Relaxed structures: Fm-3m Ag(100) on I4/mmm TiH2(101)

12 cells of Ag(100) on 12 of TiH2(101), with [01-2] along [11-1]; the film is strained by +1.2% and −0.6% in the plane and −0.4% along its normal. The learned potential PET-MAD placed the film on the substrate, for up to three pairs of terminations. DFT then relaxed up to 6 Å on each side of the interface, with the rest of the substrate held and the rest of the film rigid, and the same atoms of each slab alone.

The interface (Ag72H96Ti48), relaxed in r2SCAN+rVV10:
216
Lattice="9.2189 0 0 3.5663 10.915 0 0 0 34.56" pbc="T T F"
H 0.512 1.544 6.781
H 3.585 1.544 6.781
H 6.658 1.544 6.781
H 2.172 4.272 6.781
H 5.245 4.272 6.781
H 8.318 4.272 6.781
H 3.831 7.001 6.781
H 6.904 7.001 6.781
H 9.977 7.001 6.781
H 5.491 9.73 6.781
H 8.564 9.73 6.781
H 11.637 9.73 6.781
Ti 2.077 2.461 7.565
Ti 5.15 2.461 7.565
Ti 8.223 2.461 7.565
Ti 3.737 5.189 7.565
Ti 6.81 5.189 7.565
Ti 9.883 5.189 7.565
Ti 5.397 7.918 7.565
Ti 8.47 7.918 7.565
Ti 11.543 7.918 7.565
Ti 3.984 10.647 7.565
Ti 7.057 10.647 7.565
Ti 10.13 10.647 7.565
H 1.957 0.664 8.157
H 5.03 0.664 8.157
H 8.103 0.664 8.157
H 3.616 3.393 8.157
H 6.689 3.393 8.157
H 9.762 3.393 8.157
H 2.203 6.122 8.157
H 5.276 6.122 8.157
H 8.349 6.122 8.157
H 3.863 8.85 8.157
H 6.936 8.85 8.157
H 10.009 8.85 8.157
H 2.012 2.504 9.407
H 5.085 2.504 9.407
H 8.158 2.504 9.407
H 3.672 5.233 9.407
H 6.745 5.233 9.407
H 9.818 5.233 9.407
H 5.332 7.962 9.407
H 8.405 7.962 9.407
H 11.478 7.962 9.407
H 3.919 10.69 9.407
H 6.992 10.69 9.407
H 10.065 10.69 9.407
Ti 1.892 0.712 10.063
Ti 4.965 0.712 10.063
Ti 8.038 0.712 10.063
Ti 3.552 3.441 10.063
Ti 6.625 3.441 10.063
Ti 9.698 3.441 10.063
Ti 2.139 6.169 10.063
Ti 5.212 6.169 10.063
Ti 8.284 6.169 10.063
Ti 3.798 8.898 10.063
Ti 6.871 8.898 10.063
Ti 9.944 8.898 10.063
H 3.432 1.643 10.679
H 6.505 1.643 10.679
H 9.578 1.643 10.679
H 2.019 4.372 10.679
H 5.092 4.372 10.679
H 8.165 4.372 10.679
H 3.679 7.101 10.679
H 6.752 7.101 10.679
H 9.825 7.101 10.679
H 5.339 9.829 10.679
H 8.412 9.829 10.679
H 11.485 9.829 10.679
H 1.79 0.779 11.962
H 4.851 0.768 11.969
H 7.925 0.781 11.958
H 3.463 3.513 11.959
H 6.524 3.507 11.958
H 9.605 3.523 11.953
H 8.184 6.25 11.966
H 2.047 6.261 11.963
H 5.124 6.252 11.969
H 3.698 8.981 11.968
H 6.768 8.969 11.977
H 9.829 8.974 11.97
Ti 3.321 1.716 12.584
Ti 6.378 1.709 12.579
Ti 9.463 1.727 12.559
Ti 1.929 4.466 12.57
Ti 5 4.456 12.584
Ti 8.058 4.454 12.572
Ti 3.589 7.195 12.592
Ti 6.652 7.187 12.612
Ti 9.711 7.187 12.591
Ti 5.234 9.908 12.601
Ti 8.288 9.899 12.618
Ti 11.359 9.91 12.583
H 4.865 2.648 13.236
H 7.934 2.644 13.204
H 1.796 2.653 13.205
H 3.485 5.392 13.237
H 9.618 5.382 13.221
H 11.275 8.109 13.244
H 3.698 10.836 13.226
H 6.549 5.384 13.254
H 5.14 8.117 13.29
H 8.199 8.104 13.305
H 6.771 10.835 13.294
H 9.833 10.825 13.273
H 6.283 1.734 14.521
H 3.248 1.78 14.513
H 9.4 1.786 14.492
H 1.926 4.534 14.471
H 4.972 4.515 14.501
H 8.027 4.479 14.501
H 6.624 7.224 14.545
H 9.695 7.203 14.527
H 3.588 7.251 14.5
H 11.304 9.939 14.525
H 5.18 9.962 14.526
H 8.204 9.92 14.568
Ti 4.765 2.738 15.131
Ti 7.817 2.675 15.077
Ti 1.728 2.774 15.083
Ti 9.615 5.383 15.117
Ti 11.269 8.118 15.145
Ti 3.633 10.901 15.109
Ti 3.1 0.005 15.227
Ti 6.534 5.42 15.169
Ti 3.484 5.479 15.151
Ti 8.171 8.093 15.247
Ti 5.112 8.185 15.236
Ti 9.732 10.836 15.181
H 4.686 0.92 15.775
H 7.75 0.882 15.758
H 1.583 0.976 15.788
H 6.358 3.607 15.805
H 9.399 3.591 15.76
H 3.281 3.674 15.776
H 8.111 6.274 15.832
H 11.149 6.326 15.757
H 5.031 6.356 15.796
H 9.739 9.031 15.792
H 3.557 9.108 15.78
H 6.666 9.092 15.815
Ag 5.569 4.114 17.645
Ag 3.582 7.465 17.622
Ag 7.663 0.588 17.686
Ag 4.808 1.304 17.711
Ag 2.016 1.927 17.743
Ag 8.662 3.368 17.695
Ag 2.547 4.719 17.671
Ag 6.45 6.896 17.676
Ag 10.181 8.816 17.738
Ag 7.447 9.55 17.747
Ag 4.683 10.157 17.666
Ag 9.24 6.169 17.769
Ag 9.381 1.333 19.749
Ag 6.629 2.331 19.665
Ag 3.789 3.106 19.704
Ag 7.441 5.045 19.696
Ag 4.624 5.833 19.689
Ag 12.045 9.521 19.708
Ag 2.926 0.342 19.809
Ag 10.227 4.07 19.845
Ag 11.108 6.801 19.753
Ag 8.332 7.795 19.813
Ag 5.545 8.548 19.779
Ag 9.299 10.513 19.774
Ag 7.532 0.456 21.792
Ag 4.763 1.361 21.797
Ag 1.974 2.231 21.805
Ag 8.387 3.174 21.8
Ag 5.63 4.071 21.771
Ag 2.865 4.967 21.799
Ag 9.283 5.911 21.805
Ag 6.502 6.782 21.802
Ag 3.731 7.688 21.794
Ag 10.21 8.641 21.802
Ag 7.419 9.53 21.838
Ag 4.621 10.417 21.805
Ag 2.905 0.433 23.846
Ag 9.349 1.343 23.846
Ag 6.573 2.252 23.846
Ag 3.797 3.162 23.846
Ag 10.24 4.071 23.846
Ag 7.464 4.981 23.846
Ag 4.689 5.891 23.846
Ag 11.132 6.8 23.846
Ag 8.356 7.71 23.846
Ag 5.58 8.619 23.846
Ag 12.023 9.529 23.846
Ag 9.248 10.438 23.846
Ag 7.512 0.431 25.884
Ag 4.737 1.341 25.884
Ag 1.961 2.251 25.884
Ag 8.404 3.16 25.884
Ag 5.628 4.07 25.884
Ag 2.852 4.979 25.884
Ag 9.295 5.889 25.884
Ag 6.52 6.799 25.884
Ag 3.744 7.708 25.884
Ag 10.187 8.618 25.884
Ag 7.411 9.527 25.884
Ag 4.635 10.437 25.884
Ag 2.902 0.433 27.882
Ag 9.345 1.343 27.882
Ag 6.57 2.252 27.882
Ag 3.794 3.162 27.882
Ag 10.237 4.071 27.882
Ag 7.461 4.981 27.882
Ag 4.686 5.891 27.882
Ag 11.129 6.8 27.882
Ag 8.353 7.71 27.882
Ag 5.577 8.619 27.882
Ag 12.02 9.529 27.882
Ag 9.244 10.438 27.882

The strained slab of Fm-3m Ag(100) alone (Ag72), relaxed in r2SCAN+rVV10:
72
Lattice="9.2189 0 0 3.5663 10.915 0 0 0 24" pbc="T T F"
Ag 7.517 0.437 6.949
Ag 4.741 1.346 6.949
Ag 1.965 2.256 6.949
Ag 8.408 3.166 6.949
Ag 5.632 4.075 6.949
Ag 2.857 4.985 6.949
Ag 9.3 5.894 6.949
Ag 6.524 6.804 6.949
Ag 3.748 7.713 6.949
Ag 10.191 8.623 6.949
Ag 7.415 9.533 6.949
Ag 4.64 10.442 6.949
Ag 2.908 0.435 8.948
Ag 9.351 1.345 8.948
Ag 6.575 2.255 8.948
Ag 3.799 3.164 8.948
Ag 10.242 4.074 8.948
Ag 7.467 4.983 8.948
Ag 4.691 5.893 8.948
Ag 11.134 6.803 8.948
Ag 8.358 7.712 8.948
Ag 5.582 8.622 8.948
Ag 12.025 9.531 8.948
Ag 9.25 10.441 8.948
Ag 7.518 0.435 10.986
Ag 4.742 1.345 10.986
Ag 1.966 2.254 10.986
Ag 8.41 3.164 10.986
Ag 5.634 4.074 10.986
Ag 2.858 4.983 10.986
Ag 9.301 5.893 10.986
Ag 6.525 6.802 10.986
Ag 3.75 7.712 10.986
Ag 10.193 8.622 10.986
Ag 7.417 9.531 10.986
Ag 4.641 10.441 10.986
Ag 2.91 0.435 13.014
Ag 9.353 1.345 13.014
Ag 6.577 2.254 13.014
Ag 3.801 3.164 13.014
Ag 10.244 4.074 13.014
Ag 7.468 4.983 13.014
Ag 4.693 5.893 13.014
Ag 11.136 6.802 13.014
Ag 8.36 7.712 13.014
Ag 5.584 8.621 13.014
Ag 12.027 9.531 13.014
Ag 9.252 10.441 13.014
Ag 7.516 0.434 15.053
Ag 4.741 1.343 15.053
Ag 1.965 2.253 15.053
Ag 8.408 3.162 15.053
Ag 5.632 4.072 15.053
Ag 2.856 4.981 15.053
Ag 9.3 5.891 15.053
Ag 6.524 6.801 15.053
Ag 3.748 7.71 15.053
Ag 10.191 8.62 15.053
Ag 7.415 9.529 15.053
Ag 4.639 10.439 15.053
Ag 2.906 0.435 17.05
Ag 9.35 1.345 17.05
Ag 6.574 2.254 17.05
Ag 3.798 3.164 17.05
Ag 10.241 4.074 17.05
Ag 7.465 4.983 17.05
Ag 4.69 5.893 17.05
Ag 11.133 6.802 17.05
Ag 8.357 7.712 17.05
Ag 5.581 8.621 17.05
Ag 12.024 9.531 17.05
Ag 9.248 10.441 17.05
